Relaxed structures from a DFT study of Mg on Mo's site at the 1/2⟨111⟩ screw dislocation in Mo (Im-3m)

They can include metastable forms and reference structures, such as a clean host or a free molecule. Learned potentials proposed many of the starting structures, and made any amorphous part.

The defect in the dipole's cell (MgMo692), relaxed in PBEsol with the first 510 atoms held:
693
Lattice="26.8772 -24.396 1.3538 26.8772 24.396 -1.3538 0 0 8.1315" pbc="T T T"
Mo 27.551 21.079 -1.038
Mo 37.763 12.198 -0.619
Mo 14.741 12.197 -0.55
Mo 18.612 9.994 -0.378
Mo 33.944 9.976 -0.445
Mo 18.611 14.401 -0.379
Mo 33.944 14.419 -0.445
Mo 18.619 5.584 -0.28
Mo 22.465 7.778 -0.258
Mo 30.125 7.75 -0.296
Mo 26.304 9.98 -0.275
Mo 22.466 12.197 -0.3
Mo 30.128 12.197 -0.337
Mo 26.304 14.414 -0.275
Mo 22.464 16.616 -0.258
Mo 30.125 16.645 -0.294
Mo 30.104 3.303 -0.164
Mo 26.291 5.543 -0.197
Mo 26.291 18.851 -0.195
Mo 30.104 21.093 -0.162
Mo 18.591 1.157 -0.052
Mo 9.552 3.385 -0.087
Mo 22.445 3.35 -0.132
Mo 44.13 5.527 -0.096
Mo 26.25 1.105 -0.048
Mo 26.25 23.29 -0.046
Mo 40.315 3.336 0.076
Mo 9.573 7.785 0.066
Mo 33.864 -3.379 0.217
Mo 18.54 -3.298 0.217
Mo 37.721 -1.165 0.218
Mo 14.756 -1.093 0.219
Mo 40.31 7.77 0.152
Mo 46.767 -3.369 0.291
Mo 13.46 5.582 0.335
Mo 13.452 9.99 0.295
Mo 36.489 9.981 0.348
Mo 36.489 14.414 0.348
Mo 42.921 -1.168 0.367
Mo 4.481 -1.073 0.375
Mo 50.574 -1.123 0.409
Mo 36.49 5.544 0.408
Mo 14.707 -5.544 0.492
Mo 46.715 1.072 0.525
Mo 8.275 1.167 0.533
Mo 17.328 7.789 0.514
Mo 32.672 7.75 0.537
Mo 17.321 12.197 0.467
Mo 32.672 12.197 0.495
Mo 32.671 16.646 0.538
Mo 37.745 -9.991 0.606
Mo 37.737 -5.582 0.565
Mo 21.183 9.991 0.593
Mo 28.854 9.975 0.601
Mo 25.027 12.197 0.622
Mo 21.183 14.403 0.593
Mo 28.854 14.42 0.602
Mo 10.887 -7.77 0.749
Mo 36.44 1.092 0.681
Mo 13.476 1.164 0.683
Mo 32.656 3.297 0.683
Mo 17.332 3.379 0.684
Mo 28.844 5.531 0.683
Mo 21.181 5.573 0.682
Mo 25.023 7.767 0.661
Mo 25.022 16.627 0.661
Mo 21.18 18.821 0.681
Mo 28.843 18.864 0.685
Mo 41.624 -7.786 0.834
Mo 10.882 -3.336 0.824
Mo 28.804 1.088 0.845
Mo 24.998 3.333 0.777
Mo 42.866 3.307 0.773
Mo 8.274 5.585 0.841
Mo 24.997 21.062 0.779
Mo 24.946 -1.106 0.948
Mo 21.143 1.14 0.86
Mo 42.856 7.758 0.922
Mo 7.066 -5.528 0.996
Mo 41.644 -3.385 0.987
Mo 32.605 -1.158 0.952
Mo 17.288 -1.068 1.019
Mo 45.495 -5.585 1.072
Mo 39.037 1.108 1.125
Mo 12.16 3.405 1.129
Mo 39.036 5.555 1.128
Mo 12.16 7.783 1.13
Mo 39.037 9.986 1.128
Mo 49.321 -3.351 1.222
Mo 7.031 -1.067 1.238
Mo 17.254 -5.528 1.26
Mo 36.428 -3.385 1.264
Mo 45.468 -1.158 1.301
Mo 35.217 7.758 1.334
Mo 16.033 9.992 1.327
Mo 35.216 12.198 1.302
Mo 16.033 14.403 1.326
Mo 35.217 16.638 1.335
Mo 36.449 -7.785 1.418
Mo 13.438 -3.337 1.432
Mo 3.176 1.141 1.397
Mo 49.269 1.088 1.41
Mo 16.046 5.584 1.418
Mo 31.4 9.973 1.448
Mo 31.4 14.422 1.449
Mo 13.434 -12.198 1.52
Mo 13.433 -7.771 1.506
Mo 35.207 3.307 1.482
Mo 31.394 5.524 1.536
Mo 19.9 7.787 1.502
Mo 23.747 9.985 1.53
Mo 19.897 12.197 1.456
Mo 27.58 12.197 1.513
Mo 23.747 14.409 1.53
Mo 19.899 16.607 1.502
Mo 31.394 18.871 1.538
Mo 40.328 -9.991 1.648
Mo 41.633 1.091 1.572
Mo 10.846 1.166 1.581
Mo 45.417 3.297 1.571
Mo 6.988 3.379 1.576
Mo 19.891 3.368 1.649
Mo 23.737 5.558 1.61
Mo 27.576 7.757 1.552
Mo 27.576 16.637 1.553
Mo 23.736 18.836 1.611
Mo 40.336 -5.583 1.687
Mo 31.358 1.073 1.729
Mo 16.045 1.166 1.726
Mo 27.551 3.316 1.671
Mo 27.551 21.079 1.672
Mo 27.5 -23.273 1.845
Mo 9.613 -5.544 1.763
Mo 27.5 -1.123 1.845
Mo 23.697 1.122 1.766
Mo 41.583 5.543 1.848
Mo 44.204 -7.79 1.866
Mo 35.151 -1.167 1.885
Mo 19.838 -1.074 1.882
Mo 10.861 5.582 1.923
Mo 41.585 9.981 1.909
Mo 44.208 -3.379 2.035
Mo 5.78 -3.297 2.04
Mo 40.35 -1.167 2.029
Mo 9.564 -1.092 2.039
Mo 15.989 -3.308 2.129
Mo 37.763 7.77 2.105
Mo 37.763 12.198 2.091
Mo 35.15 -5.585 2.193
Mo 1.927 -1.089 2.201
Mo 48.02 -1.142 2.214
Mo 37.759 3.336 2.178
Mo 14.747 7.785 2.193
Mo 14.741 12.197 2.161
Mo 15.98 -7.759 2.277
Mo 51.823 1.105 2.303
Mo 5.729 1.157 2.31
Mo 14.768 3.384 2.347
Mo 18.612 9.994 2.332
Mo 33.944 9.976 2.265
Mo 18.611 14.401 2.332
Mo 33.944 14.419 2.266
Mo 44.165 1.067 2.373
Mo 33.943 5.527 2.351
Mo 18.619 5.584 2.431
Mo 30.125 7.75 2.415
Mo 26.304 9.98 2.436
Mo 22.466 12.197 2.411
Mo 30.128 12.197 2.373
Mo 26.304 14.414 2.436
Mo 30.125 16.645 2.417
Mo 39.037 -12.198 2.483
Mo 12.16 -9.986 2.483
Mo 39.036 -7.784 2.481
Mo 12.16 -5.555 2.483
Mo 39.037 -3.406 2.482
Mo 12.159 -1.109 2.486
Mo 30.104 3.303 2.546
Mo 26.291 5.543 2.514
Mo 22.465 7.778 2.452
Mo 22.464 16.616 2.452
Mo 26.291 18.851 2.515
Mo 30.104 21.093 2.549
Mo 33.908 1.067 2.592
Mo 9.552 3.385 2.624
Mo 22.445 3.35 2.579
Mo 44.13 5.527 2.615
Mo 26.25 1.105 2.663
Mo 18.591 1.157 2.659
Mo 26.25 23.29 2.665
Mo 42.922 -5.586 2.769
Mo 8.331 -3.307 2.838
Mo 22.392 -1.089 2.766
Mo 30.053 -1.141 2.751
Mo 40.315 3.336 2.786
Mo 9.573 7.785 2.777
Mo 33.864 -3.379 2.928
Mo 18.54 -3.298 2.928
Mo 37.721 -1.165 2.929
Mo 14.756 -1.093 2.93
Mo 40.31 7.77 2.862
Mo 46.767 -3.369 3.001
Mo 13.46 5.582 3.046
Mo 13.452 9.99 3.005
Mo 42.921 -1.168 3.078
Mo 4.481 -1.073 3.086
Mo 50.574 -1.123 3.12
Mo 36.49 5.544 3.118
Mo 36.489 9.981 3.058
Mo 36.489 14.414 3.059
Mo 14.707 -5.544 3.203
Mo 46.715 1.072 3.236
Mo 8.275 1.167 3.243
Mo 17.328 7.789 3.224
Mo 32.672 7.75 3.247
Mo 17.321 12.197 3.178
Mo 32.672 12.197 3.205
Mo 32.671 16.646 3.249
Mo 37.745 -14.406 3.317
Mo 14.708 -9.982 3.263
Mo 37.745 -9.991 3.316
Mo 37.737 -5.582 3.276
Mo 21.183 9.991 3.303
Mo 28.854 9.975 3.312
Mo 25.027 12.197 3.332
Mo 21.183 14.403 3.303
Mo 28.854 14.42 3.313
Mo 36.441 1.092 3.392
Mo 13.476 1.164 3.394
Mo 32.656 3.297 3.394
Mo 17.332 3.379 3.394
Mo 28.844 5.531 3.393
Mo 21.181 5.573 3.393
Mo 25.023 7.767 3.371
Mo 25.022 16.627 3.372
Mo 21.18 18.821 3.392
Mo 28.844 18.864 3.396
Mo 10.887 -7.77 3.459
Mo 41.624 -7.786 3.545
Mo 10.882 -3.336 3.535
Mo 24.998 3.333 3.488
Mo 42.866 3.307 3.483
Mo 24.997 21.062 3.489
Mo 21.143 1.14 3.571
Mo 28.804 1.088 3.556
Mo 8.274 5.585 3.552
Mo 42.856 7.758 3.633
Mo 7.066 -5.528 3.707
Mo 41.644 -3.385 3.697
Mo 32.605 -1.158 3.663
Mo 17.288 -1.068 3.73
Mo 24.946 -1.106 3.658
Mo 45.495 -5.585 3.782
Mo 39.037 1.108 3.835
Mo 12.16 3.405 3.839
Mo 39.036 5.555 3.839
Mo 12.16 7.783 3.84
Mo 39.037 9.986 3.839
Mo 49.321 -3.351 3.932
Mo 7.031 -1.067 3.949
Mo 17.254 -5.528 3.97
Mo 36.429 -3.385 3.975
Mo 45.468 -1.158 4.011
Mo 35.217 7.758 4.045
Mo 16.033 9.992 4.037
Mo 35.216 12.198 4.013
Mo 16.033 14.403 4.036
Mo 35.217 16.638 4.045
Mo 36.449 -7.785 4.129
Mo 13.438 -3.337 4.143
Mo 3.176 1.141 4.108
Mo 49.269 1.088 4.12
Mo 16.046 5.584 4.129
Mo 13.434 -12.198 4.23
Mo 13.433 -7.771 4.217
Mo 35.207 3.307 4.193
Mo 31.394 5.524 4.246
Mo 19.9 7.787 4.213
Mo 23.747 9.985 4.24
Mo 31.4 9.973 4.158
Mo 19.897 12.197 4.166
Mo 27.58 12.197 4.223
Mo 23.747 14.409 4.24
Mo 31.4 14.422 4.159
Mo 19.899 16.607 4.212
Mo 31.394 18.871 4.248
Mo 41.633 1.091 4.283
Mo 10.846 1.166 4.292
Mo 45.417 3.297 4.281
Mo 6.988 3.379 4.286
Mo 23.737 5.558 4.321
Mo 27.576 7.757 4.262
Mo 27.576 16.637 4.264
Mo 23.736 18.836 4.321
Mo 40.328 -9.991 4.359
Mo 40.336 -5.583 4.398
Mo 31.358 1.073 4.439
Mo 16.045 1.166 4.437
Mo 27.551 3.316 4.381
Mo 19.891 3.368 4.359
Mo 27.551 21.079 4.383
Mo 9.613 -5.544 4.473
Mo 23.697 1.122 4.476
Mo 27.5 -23.273 4.556
Mo 44.204 -7.79 4.576
Mo 35.151 -1.167 4.596
Mo 19.838 -1.074 4.593
Mo 27.5 -1.123 4.556
Mo 41.583 5.543 4.558
Mo 10.861 5.582 4.634
Mo 41.585 9.981 4.619
Mo 44.209 -3.379 4.746
Mo 40.351 -1.167 4.739
Mo 9.564 -1.092 4.749
Mo 5.78 -3.298 4.751
Mo 15.989 -3.308 4.839
Mo 37.763 7.77 4.815
Mo 37.763 12.198 4.802
Mo 35.15 -5.585 4.903
Mo 1.927 -1.089 4.911
Mo 48.02 -1.142 4.924
Mo 37.759 3.336 4.889
Mo 14.747 7.785 4.903
Mo 14.741 12.197 4.871
Mo 15.98 -7.759 4.987
Mo 51.823 1.105 5.013
Mo 5.729 1.157 5.021
Mo 18.612 9.994 5.043
Mo 33.944 9.976 4.976
Mo 18.611 14.401 5.042
Mo 33.944 14.419 4.976
Mo 44.165 1.067 5.083
Mo 14.768 3.384 5.058
Mo 33.943 5.527 5.062
Mo 18.619 5.584 5.141
Mo 30.125 7.75 5.125
Mo 26.304 9.98 5.146
Mo 22.466 12.197 5.121
Mo 30.128 12.197 5.084
Mo 26.304 14.414 5.146
Mo 30.125 16.645 5.127
Mo 39.037 -12.198 5.193
Mo 12.16 -9.986 5.193
Mo 39.036 -7.784 5.192
Mo 12.16 -5.555 5.193
Mo 39.037 -3.406 5.193
Mo 12.159 -1.109 5.196
Mo 26.291 5.543 5.224
Mo 22.465 7.778 5.163
Mo 22.464 16.616 5.163
Mo 26.291 18.851 5.226
Mo 33.908 1.067 5.302
Mo 30.104 3.303 5.257
Mo 9.552 3.385 5.334
Mo 22.445 3.35 5.289
Mo 44.13 5.527 5.325
Mo 30.104 21.093 5.259
Mo 26.25 1.105 5.373
Mo 18.591 1.157 5.369
Mo 26.25 23.29 5.375
Mo 42.922 -5.586 5.48
Mo 8.331 -3.307 5.549
Mo 22.392 -1.089 5.476
Mo 30.053 -1.141 5.462
Mo 40.315 3.336 5.497
Mo 9.573 7.785 5.487
Mo 33.864 -3.379 5.638
Mo 18.54 -3.298 5.638
Mo 37.721 -1.164 5.639
Mo 14.756 -1.093 5.64
Mo 40.31 7.77 5.573
Mo 46.767 -3.369 5.712
Mo 13.452 9.99 5.716
Mo 42.921 -1.168 5.788
Mo 4.481 -1.073 5.796
Mo 50.574 -1.123 5.83
Mo 36.49 5.544 5.829
Mo 13.46 5.582 5.756
Mo 36.489 9.981 5.769
Mo 36.489 14.414 5.769
Mo 14.707 -5.544 5.913
Mo 46.715 1.072 5.946
Mo 17.328 7.789 5.935
Mo 17.321 12.197 5.888
Mo 32.672 12.197 5.916
Mo 37.745 -14.406 6.027
Mo 14.708 -9.982 5.973
Mo 37.745 -9.991 6.027
Mo 37.737 -5.582 5.986
Mo 8.275 1.167 5.954
Mo 32.672 7.75 5.958
Mo 21.183 9.991 6.014
Mo 28.854 9.975 6.022
Mo 25.027 12.197 6.043
Mo 21.183 14.403 6.014
Mo 28.854 14.42 6.024
Mo 32.671 16.646 5.96
Mo 36.44 1.092 6.102
Mo 13.476 1.164 6.105
Mo 32.656 3.297 6.104
Mo 17.332 3.379 6.105
Mo 28.844 5.531 6.104
Mo 21.181 5.573 6.103
Mo 25.023 7.767 6.082
Mo 25.022 16.627 6.083
Mo 21.18 18.821 6.103
Mo 28.844 18.864 6.107
Mo 10.887 -7.77 6.17
Mo 10.882 -3.336 6.245
Mo 24.998 3.333 6.198
Mo 42.866 3.307 6.194
Mo 24.997 21.062 6.2
Mo 41.624 -7.786 6.255
Mo 21.143 1.14 6.281
Mo 28.804 1.088 6.266
Mo 8.274 5.585 6.262
Mo 42.856 7.758 6.343
Mo 7.066 -5.528 6.417
Mo 41.644 -3.385 6.408
Mo 32.605 -1.158 6.374
Mo 17.288 -1.068 6.44
Mo 24.946 -1.106 6.369
Mo 45.495 -5.585 6.493
Mo 39.037 1.108 6.546
Mo 39.036 5.555 6.55
Mo 39.037 9.986 6.549
Mo 49.321 -3.351 6.643
Mo 12.16 3.405 6.55
Mo 12.16 7.783 6.551
Mo 17.254 -5.528 6.681
Mo 36.428 -3.385 6.685
Mo 45.468 -1.158 6.722
Mo 7.031 -1.067 6.659
Mo 16.033 9.992 6.748
Mo 35.216 12.198 6.724
Mo 16.033 14.403 6.747
Mo 36.449 -7.785 6.839
Mo 3.176 1.141 6.819
Mo 49.269 1.088 6.83
Mo 16.046 5.584 6.839
Mo 35.217 7.758 6.756
Mo 35.217 16.638 6.756
Mo 13.434 -12.198 6.941
Mo 13.433 -7.771 6.927
Mo 13.438 -3.337 6.854
Mo 35.207 3.307 6.903
Mo 19.9 7.787 6.924
Mo 31.4 9.973 6.869
Mo 19.897 12.197 6.877
Mo 27.58 12.197 6.934
Mo 31.4 14.422 6.87
Mo 19.899 16.607 6.923
Mo 41.633 1.091 6.994
Mo 10.846 1.166 7.003
Mo 45.417 3.297 6.992
Mo 6.988 3.379 6.997
Mo 31.394 5.524 6.957
Mo 23.737 5.558 7.032
Mo 27.576 7.757 6.973
Mo 23.747 9.985 6.951
Mo 23.747 14.409 6.951
Mo 27.576 16.637 6.974
Mo 23.736 18.836 7.032
Mo 31.394 18.871 6.959
Mo 40.328 -9.991 7.069
Mo 40.336 -5.583 7.108
Mo 31.358 1.073 7.149
Mo 16.045 1.166 7.148
Mo 27.551 3.316 7.092
Mo 19.891 3.368 7.07
Mo 9.613 -5.544 7.184
Mo 23.697 1.122 7.187
Mo 27.5 -23.273 7.266
Mo 44.204 -7.79 7.287
Mo 35.152 -1.167 7.306
Mo 19.838 -1.074 7.304
Mo 27.5 -1.123 7.266
Mo 41.583 5.543 7.269
Mo 10.861 5.582 7.345
Mo 41.585 9.981 7.329
Mo 40.351 -1.167 7.449
Mo 44.209 -3.379 7.457
Mo 5.78 -3.297 7.462
Mo 15.989 -3.308 7.55
Mo 9.564 -1.092 7.46
Mo 37.763 7.77 7.526
Mo 35.15 -5.585 7.614
Mo 1.927 -1.089 7.622
Mo 48.02 -1.142 7.634
Mo 37.759 3.336 7.599
Mo 14.747 7.785 7.614
Mo 15.98 -7.759 7.698
Mo 51.823 1.105 7.724
Mo 5.729 1.157 7.732
Mo 44.165 1.067 7.793
Mo 14.768 3.384 7.769
Mo 33.943 5.527 7.772
Mo 39.037 -12.198 7.903
Mo 12.16 -9.986 7.904
Mo 39.036 -7.784 7.902
Mo 12.16 -5.555 7.904
Mo 39.037 -3.406 7.904
Mo 12.159 -1.109 7.907
Mo 33.908 1.067 8.012
Mo 42.922 -5.586 8.191
Mo 22.392 -1.089 8.187
Mo 30.053 -1.141 8.172
Mo 8.33 -3.307 8.26
Mo 37.745 -14.406 8.737
Mo 14.708 -9.982 8.684
Mo 4.431 3.366 0.61
Mo 46.68 5.524 0.719
Mo 28.752 -3.349 1.033
Mo 24.905 -18.853 1.095
Mo 24.905 -5.544 1.097
Mo 21.092 -3.305 1.065
Mo 32.579 -18.813 1.182
Mo 21.071 -16.647 1.193
Mo 28.732 -16.617 1.161
Mo 24.905 -14.394 1.189
Mo 21.069 -12.198 1.239
Mo 28.705 -12.198 1.214
Mo 24.905 -10.002 1.189
Mo 28.731 -7.779 1.161
Mo 21.071 -7.75 1.195
Mo 32.579 -5.583 1.18
Mo 17.251 -14.42 1.345
Mo 32.586 -14.402 1.277
Mo 17.251 -9.977 1.346
Mo 32.586 -9.995 1.277
Mo 36.455 -12.198 1.451
Mo 23.645 -21.08 1.938
Mo 23.645 -3.317 1.94
Mo 27.46 -18.835 2.001
Mo 27.46 -5.561 2.002
Mo 31.307 -3.366 1.962
Mo 23.619 -16.643 2.051
Mo 31.295 -16.607 2.109
Mo 27.471 -14.449 2.061
Mo 23.571 -12.198 2.082
Mo 31.306 -12.198 2.149
Mo 27.471 -9.947 2.062
Mo 23.618 -7.753 2.053
Mo 31.295 -7.789 2.109
Mo 19.803 -5.525 2.075
Mo 19.798 -14.421 2.162
Mo 19.799 -9.975 2.163
Mo 35.164 -14.404 2.286
Mo 15.978 -12.199 2.31
Mo 35.164 -9.993 2.285
Mo 47.968 3.3 2.418
Mo 26.199 -21.063 2.832
Mo 26.198 -3.333 2.834
Mo 22.354 -18.863 2.928
Mo 30.015 -18.82 2.928
Mo 26.174 -16.633 2.949
Mo 30.015 -5.576 2.928
Mo 22.353 -5.533 2.93
Mo 22.338 -14.423 3.009
Mo 30.018 -14.407 3.018
Mg 26.173 -12.197 2.991
Mo 22.338 -9.973 3.01
Mo 30.018 -9.989 3.018
Mo 26.173 -7.762 2.95
Mo 18.525 -16.647 3.072
Mo 33.87 -16.607 3.099
Mo 18.527 -12.198 3.114
Mo 33.873 -12.198 3.144
Mo 18.525 -7.75 3.074
Mo 33.869 -7.79 3.097
Mo 4.429 3.369 3.32
Mo 46.679 5.524 3.429
Mo 28.753 -21.046 3.742
Mo 28.752 -3.35 3.742
Mo 24.905 -18.85 3.806
Mo 24.905 -5.546 3.808
Mo 21.091 -3.302 3.775
Mo 32.579 -18.812 3.892
Mo 21.073 -16.645 3.904
Mo 28.735 -16.621 3.875
Mo 24.87 -14.454 3.902
Mo 28.776 -12.198 3.932
Mo 24.87 -9.942 3.903
Mo 21.073 -7.752 3.906
Mo 28.735 -7.775 3.875
Mo 32.578 -5.584 3.89
Mo 32.584 -14.401 3.989
Mo 21.065 -12.198 3.955
Mo 32.583 -9.995 3.988
Mo 17.253 -14.42 4.055
Mo 17.253 -9.978 4.056
Mo 36.458 -12.198 4.161
Mo 23.645 -21.081 4.648
Mo 27.461 -18.837 4.712
Mo 27.461 -5.559 4.713
Mo 31.305 -3.369 4.673
Mo 23.645 -3.316 4.65
Mo 23.621 -16.638 4.766
Mo 31.297 -16.609 4.82
Mo 27.436 -14.388 4.778
Mo 23.64 -12.198 4.795
Mo 27.436 -10.008 4.778
Mo 23.621 -7.758 4.768
Mo 31.297 -7.787 4.82
Mo 19.802 -5.524 4.786
Mo 19.796 -14.422 4.873
Mo 31.299 -12.198 4.863
Mo 19.796 -9.974 4.874
Mo 35.165 -14.403 4.995
Mo 15.982 -12.198 5.019
Mo 35.165 -9.993 4.994
Mo 47.97 3.303 5.129
Mo 26.199 -21.061 5.543
Mo 26.198 -3.334 5.545
Mo 22.35 -18.869 5.638
Mo 30.017 -18.823 5.64
Mo 30.017 -5.572 5.639
Mo 22.35 -5.527 5.64
Mo 26.178 -16.633 5.663
Mo 22.336 -14.42 5.724
Mo 30.016 -14.411 5.733
Mo 26.169 -12.198 5.748
Mo 22.336 -9.976 5.725
Mo 30.017 -9.985 5.733
Mo 26.178 -7.762 5.665
Mo 18.526 -16.647 5.783
Mo 33.869 -16.606 5.81
Mo 18.523 -12.198 5.826
Mo 18.526 -7.751 5.785
Mo 33.868 -7.791 5.808
Mo 33.879 -12.198 5.856
Mo 4.429 3.369 6.031
Mo 46.677 5.523 6.141
Mo 28.753 -21.048 6.452
Mo 24.903 -18.851 6.514
Mo 24.903 -5.545 6.515
Mo 21.093 -3.305 6.485
Mo 28.752 -3.348 6.452
Mo 32.581 -18.813 6.601
Mo 21.073 -16.647 6.612
Mo 28.729 -16.611 6.579
Mo 24.887 -14.424 6.599
Mo 28.741 -12.198 6.625
Mo 24.887 -9.972 6.599
Mo 28.729 -7.785 6.579
Mo 21.073 -7.749 6.614
Mo 32.581 -5.583 6.6
Mo 32.585 -14.399 6.696
Mo 21.075 -12.198 6.658
Mo 32.585 -9.997 6.696
Mo 17.251 -14.422 6.764
Mo 17.25 -9.975 6.765
Mo 36.456 -12.198 6.871
Mo 23.646 -21.083 7.36
Mo 27.463 -18.836 7.424
Mo 27.463 -5.56 7.425
Mo 31.306 -3.37 7.384
Mo 23.645 -3.314 7.363
Mo 23.624 -16.633 7.48
Mo 31.295 -16.61 7.533
Mo 27.454 -14.419 7.499
Mo 23.606 -12.198 7.517
Mo 27.454 -9.977 7.499
Mo 23.624 -7.764 7.481
Mo 31.295 -7.786 7.533
Mo 19.8 -5.524 7.498
Mo 19.796 -14.421 7.586
Mo 31.293 -12.198 7.577
Mo 19.796 -9.976 7.587
Mo 35.166 -14.405 7.707
Mo 15.982 -12.198 7.73
Mo 35.166 -9.992 7.707
Mo 47.97 3.303 7.84
Mo 26.199 -21.062 8.252
Mo 22.352 -18.867 8.347
Mo 30.019 -18.826 8.348
Mo 30.018 -5.57 8.347
Mo 22.352 -5.53 8.349
Mo 26.199 -3.334 8.254
Mo 26.17 -16.634 8.366
Mo 22.34 -14.427 8.426
Mo 30.02 -14.403 8.436
Mo 26.169 -12.198 8.363
Mo 22.34 -9.969 8.427
Mo 30.02 -9.993 8.436
Mo 26.17 -7.762 8.367
Mo 18.526 -16.646 8.493
Mo 33.868 -16.606 8.519
Mo 18.519 -12.198 8.535
Mo 18.526 -7.751 8.495
Mo 33.868 -7.79 8.517
Mo 33.877 -12.198 8.564
Mo 28.753 -21.047 9.164
